Relaxed structures: Fm-3m Al(111) on Fddd TiGe2(111)

7 cells of Al(111) on 2 of TiGe2(111), with [1-21] along [1-10]; the film is strained by +2.1% and −0.9% in the plane and −0.2% along its normal. The learned potential PET-MAD placed the film on the substrate, for up to three pairs of terminations. DFT then relaxed up to 6 Å on each side of the interface, with the rest of the substrate held and the rest of the film rigid, and the same atoms of each slab alone.

The strained slab of Fm-3m Al(111) alone (Al42), relaxed in r2SCAN+rVV10:
42
Lattice="4.9729 0 0 -2.4436 9.7539 0 0 0 25.6" pbc="T T F"
Al 4.619 0.782 7.013
Al 2.138 2.175 7.013
Al -0.342 3.569 7.013
Al 2.151 4.962 7.013
Al -0.33 6.355 7.013
Al 2.163 7.749 7.013
Al -0.318 9.142 7.013
Al 1.287 0.775 9.352
Al 3.78 2.168 9.352
Al 1.299 3.562 9.352
Al -1.181 4.955 9.352
Al 1.311 6.349 9.352
Al -1.169 7.742 9.352
Al 1.324 9.135 9.352
Al 2.94 0.779 11.655
Al 0.46 2.172 11.655
Al 2.952 3.565 11.655
Al 0.472 4.959 11.655
Al 2.964 6.352 11.655
Al 0.484 7.746 11.655
Al -1.996 9.139 11.655
Al 4.598 0.779 13.946
Al 2.117 2.172 13.946
Al -0.363 3.565 13.946
Al 2.129 4.959 13.946
Al -0.351 6.352 13.946
Al 2.142 7.746 13.946
Al -0.339 9.139 13.946
Al 1.268 0.777 16.232
Al 3.76 2.17 16.232
Al 1.28 3.564 16.232
Al -1.2 4.957 16.232
Al 1.292 6.351 16.232
Al -1.188 7.744 16.232
Al 1.304 9.137 16.232
Al 2.915 0.772 18.543
Al 0.435 2.166 18.543
Al 2.927 3.559 18.543
Al 0.447 4.953 18.543
Al 2.94 6.346 18.543
Al 0.459 7.739 18.543
Al -2.021 9.133 18.543
